Relaxed structures: P63/mmc Mg(10-11) on Pmmn CuTe(001)

4 cells of Mg(10-11) on 6 of CuTe(001), with [1-210] along [100]; the film is strained by +1.7% and +1.3% in the plane and −1.1% along its normal. The learned potential PET-MAD placed the film on the substrate, for up to three pairs of terminations. DFT then relaxed up to 6 Å on each side of the interface, with the rest of the substrate held and the rest of the film rigid, and the same atoms of each slab alone.

The interface (Cu24Mg40Te24), relaxed in r2SCAN+rVV10:
88
Lattice="6.3897 0 0 0 11.9533 0 0 0 36" pbc="T T F"
Te 1.595 3.971 6.573
Te 4.79 3.971 6.573
Te 1.595 7.956 6.573
Te 4.79 7.956 6.573
Te 1.595 11.94 6.573
Te 4.79 11.94 6.573
Cu 1.599 1.978 8.236
Cu 4.794 1.978 8.236
Cu 1.599 5.963 8.236
Cu 4.794 5.963 8.236
Cu 1.599 9.947 8.236
Cu 4.794 9.947 8.236
Cu 0.006 3.976 8.755
Cu 3.2 3.976 8.755
Cu 0.006 7.96 8.755
Cu 3.2 7.96 8.755
Cu 0.006 11.945 8.755
Cu 3.2 11.945 8.755
Te 3.192 1.985 10.408
Te 6.387 1.985 10.408
Te 3.192 5.969 10.408
Te 6.387 5.969 10.408
Te 3.192 9.953 10.408
Te 6.387 9.953 10.408
Te 1.615 0.064 13.482
Te 4.813 0.065 13.479
Te 1.618 7.908 13.47
Te 4.814 7.907 13.471
Te 1.616 3.977 13.581
Te 4.812 3.979 13.582
Cu 1.635 9.958 14.969
Cu 4.798 9.958 14.967
Cu 1.632 1.99 15.191
Cu 4.797 1.992 15.19
Cu 1.613 5.98 15.164
Cu 4.822 5.98 15.166
Cu 0.024 7.976 15.578
Cu 3.217 7.969 15.58
Cu 0.016 11.936 15.576
Cu 3.22 11.935 15.58
Cu 0.022 3.999 15.703
Cu 3.214 4.008 15.704
Te 0.025 9.959 17.245
Te 3.219 9.957 17.251
Te 0.018 1.938 17.39
Te 3.211 1.94 17.401
Te 0.024 6.039 17.423
Te 3.218 6.038 17.42
Mg 0.035 3.879 19.541
Mg 3.23 3.882 19.546
Mg 1.624 9.811 19.68
Mg 4.822 9.811 19.68
Mg 0.031 0.618 19.996
Mg 3.226 0.614 19.999
Mg 1.63 6.63 19.969
Mg 4.824 6.63 19.968
Mg 1.629 2.541 21.913
Mg 4.825 2.541 21.912
Mg 0.031 8.462 21.936
Mg 3.226 8.463 21.935
Mg 0.032 5.289 22.326
Mg 3.227 5.29 22.328
Mg 1.628 11.265 22.34
Mg 4.824 11.265 22.34
Mg 0.031 1.189 24.295
Mg 3.226 1.189 24.295
Mg 1.629 7.166 24.295
Mg 4.824 7.166 24.295
Mg 1.629 3.956 24.713
Mg 4.824 3.956 24.713
Mg 0.032 9.933 24.713
Mg 3.226 9.933 24.713
Mg 0.032 5.839 26.67
Mg 3.227 5.839 26.67
Mg 1.63 11.816 26.67
Mg 4.824 11.816 26.67
Mg 0.035 2.631 27.117
Mg 3.23 2.631 27.117
Mg 1.632 8.608 27.117
Mg 4.827 8.608 27.117
Mg 1.632 4.526 29.099
Mg 4.827 4.526 29.099
Mg 0.035 10.502 29.099
Mg 3.23 10.502 29.099
Mg 1.633 1.276 29.467
Mg 4.828 1.276 29.467
Mg 0.035 7.253 29.467
Mg 3.23 7.253 29.467

The strained slab of P63/mmc Mg(10-11) alone (Mg40), relaxed in r2SCAN+rVV10:
40
Lattice="6.3897 0 0 0 11.9533 0 0 0 23.04" pbc="T T F"
Mg 0.036 3.865 6.559
Mg 3.231 3.865 6.559
Mg 1.633 9.842 6.559
Mg 4.828 9.842 6.559
Mg 0.032 0.616 6.924
Mg 3.227 0.616 6.924
Mg 1.629 6.593 6.924
Mg 4.824 6.593 6.924
Mg 1.632 2.51 8.908
Mg 4.827 2.51 8.908
Mg 0.034 8.486 8.908
Mg 3.229 8.486 8.908
Mg 0.032 5.279 9.354
Mg 3.227 5.279 9.354
Mg 1.629 11.255 9.354
Mg 4.824 11.255 9.354
Mg 0.032 1.183 11.31
Mg 3.226 1.183 11.31
Mg 1.629 7.16 11.31
Mg 4.824 7.16 11.31
Mg 1.629 3.95 11.727
Mg 4.824 3.95 11.727
Mg 0.032 9.927 11.727
Mg 3.227 9.927 11.727
Mg 0.032 5.833 13.684
Mg 3.227 5.833 13.684
Mg 1.63 11.81 13.684
Mg 4.825 11.81 13.684
Mg 0.035 2.625 14.131
Mg 3.23 2.625 14.131
Mg 1.632 8.601 14.131
Mg 4.827 8.601 14.131
Mg 1.632 4.519 16.114
Mg 4.827 4.519 16.114
Mg 0.035 10.496 16.114
Mg 3.23 10.496 16.114
Mg 1.633 1.27 16.481
Mg 4.828 1.27 16.481
Mg 0.035 7.247 16.481
Mg 3.23 7.247 16.481
